Relaxed crystal structures

SrI2·H2O (Pnma), relaxed in r2SCAN+rVV10:
{"group": "Pnma", "cell": {"a": 12.328, "b": 4.491, "c": 9.684}, "sites": [["Sr", "4c", 0.1952, 0.25, 0.122], ["O", "4c", 0.1868, 0.25, 0.6214], ["H", "4c", 0.1381, 0.25, 0.7006], ["H", "4c", 0.1383, 0.25, 0.5419], ["I", "4c", 0.3928, 0.25, 0.8606], ["I", "4c", 0.3982, 0.25, 0.3843]]}

SrBiO2I (Cmcm), relaxed in r2SCAN+rVV10:
{"group": "Cmcm", "cell": {"a": 5.876, "b": 13.445, "c": 5.747}, "sites": [["Sr", "4c", 0, 0.4056, 0.25], ["Bi", "4c", 0, 0.0745, 0.25], ["I", "4c", 0, 0.745, 0.25], ["O", "8e", 0.2306, 0, 0]]}

Sr2CuO2I2 (I4/mmm), relaxed in r2SCAN+rVV10:
{"group": "I4/mmm", "cell": {"a": 4.019, "c": 19.841}, "sites": [["Cu", "2a", 0, 0, 0], ["O", "4c", 0, 0.5, 0], ["Sr", "4e", 0, 0, 0.4171], ["I", "4e", 0, 0, 0.1703]]}

SrNi3O6 (C2/m), relaxed in r2SCAN+rVV10:
{"group": "C2/m", "cell": {"a": 4.917, "b": 8.476, "c": 6.072, "beta": 108.04}, "sites": [["Sr", "2c", 0, 0, 0.5], ["Ni", "2b", 0, 0.5, 0], ["Ni", "4g", 0, 0.1676, 0], ["O", "4i", 0.2123, 0, 0.1721], ["O", "8j", 0.2436, 0.3234, 0.1731]]}

SrNi3O6 (P-31m), relaxed in r2SCAN+rVV10:
{"group": "P-31m", "cell": {"a": 4.865, "c": 5.788}, "sites": [["Sr", "1b", 0, 0, 0.5], ["Ni", "1a", 0, 0, 0], ["Ni", "2c", "1/3", "2/3", 0], ["O", "6k", 0.3543, 0, 0.1748]]}

SrNi3O6 (Cmcm), relaxed in r2SCAN+rVV10:
{"group": "Cmcm", "cell": {"a": 8.474, "b": 4.915, "c": 11.543}, "sites": [["Sr", "4c", 0, 0.688, 0.25], ["Ni", "4a", 0, 0, 0], ["Ni", "8e", 0.3324, 0, 0], ["O", "8f", 0, 0.3536, 0.0861], ["O", "16h", 0.1765, 0.8226, 0.0866]]}

SrNiO3 (P63/mmc), relaxed in r2SCAN+rVV10:
{"group": "P6_3/mmc", "cell": {"a": 5.349, "c": 4.716}, "sites": [["Sr", "2d", "1/3", "2/3", 0.75], ["Ni", "2a", 0, 0, 0], ["O", "6h", 0.1549, 0.3098, 0.25]]}

NiO (Fm-3m), relaxed in r2SCAN+rVV10:
{"group": "Fm-3m", "cell": {"a": 4.15}, "sites": [["Ni", "4a", 0, 0, 0], ["O", "4b", 0.5, 0.5, 0.5]]}

SrNi3O6 (Cm), relaxed in r2SCAN+rVV10:
{"group": "Cm", "cell": {"a": 4.899, "b": 8.445, "c": 5.959, "beta": 104.61}, "sites": [["Sr", "2a", 0.156, 0, 0.5], ["Ni", "2a", -0.0088, 0, -0.0108], ["Ni", "4b", -0.0009, 0.3328, 0.006], ["O", "2a", 0.4021, 0, 0.1763], ["O", "4b", 0.8757, 0.1753, 0.1782], ["O", "2a", 0.5877, 0, 0.8295], ["O", "4b", 0.1242, 0.1784, 0.8295]]}

SrNi3O6 (R3), relaxed in r2SCAN+rVV10:
{"group": "R3", "cell": {"a": 5.064, "c": 13.789}, "sites": [["Sr", "3a", 0, 0, 0.25], ["Ni", "3a", 0, 0, 0.799], ["Ni", "3a", 0, 0, -0.0001], ["Ni", "3a", 0, 0, 0.4755], ["O", "9b", 0.5563, 0.0158, 0.2174], ["O", "9b", 0.3507, 0.0064, 0.7332]]}
